Relaxed structures: YScSb

In YScSb, every Sc atom was replaced by Lu or Hf. Each began in the structure of YScSb, and the atoms and the lattice relaxed within its symmetry.

YScSb (P4/nmm), relaxed in PBEsol (VASP):
{"group": "P4/nmm", "origin": 2, "cell": {"a": 4.286, "c": 8.092}, "sites": [["Sb", "2c", 0.25, 0.25, 0.2646], ["Sc", "2a", 0.25, 0.75, 0], ["Y", "2c", 0.25, 0.25, 0.6505]]}

YScSb (P4/nmm), relaxed in WC (SIESTA):
{"group": "P4/nmm", "origin": 2, "cell": {"a": 4.293, "c": 8.102}, "sites": [["Sb", "2c", 0.25, 0.25, 0.266], ["Sc", "2a", 0.25, 0.75, 0], ["Y", "2c", 0.25, 0.25, 0.6518]]}

YLuSb (P4/nmm), relaxed in PBEsol (VASP):
{"group": "P4/nmm", "origin": 2, "cell": {"a": 4.36, "c": 8.293}, "sites": [["Lu", "2a", 0.25, 0.75, 0], ["Sb", "2c", 0.25, 0.25, 0.2762], ["Y", "2c", 0.25, 0.25, 0.6498]]}

YHfSb (P4/nmm), relaxed in PBEsol (VASP):
{"group": "P4/nmm", "origin": 2, "cell": {"a": 4.235, "c": 8.101}, "sites": [["Hf", "2a", 0.25, 0.75, 0], ["Sb", "2c", 0.25, 0.25, 0.2624], ["Y", "2c", 0.25, 0.25, 0.6486]]}

YHfSb (P4/nmm), relaxed in WC (SIESTA):
{"group": "P4/nmm", "origin": 2, "cell": {"a": 4.243, "c": 8.123}, "sites": [["Hf", "2a", 0.25, 0.75, 0], ["Sb", "2c", 0.25, 0.25, 0.2642], ["Y", "2c", 0.25, 0.25, 0.6496]]}

YLuSb (P4/nmm), held on the lattice of YScSb, relaxed in r2SCAN (VASP):
{"group": "P4/nmm", "origin": 2, "cell": {"a": 4.343, "c": 8.175}, "sites": [["Lu", "2a", 0.25, 0.75, 0], ["Sb", "2c", 0.25, 0.25, 0.276], ["Y", "2c", 0.25, 0.25, 0.6498]]}

YLuSb (P4/nmm), held on the lattice of YScSb, relaxed in PBEsol (VASP):
{"group": "P4/nmm", "origin": 2, "cell": {"a": 4.286, "c": 8.092}, "sites": [["Lu", "2a", 0.25, 0.75, 0], ["Sb", "2c", 0.25, 0.25, 0.276], ["Y", "2c", 0.25, 0.25, 0.6494]]}
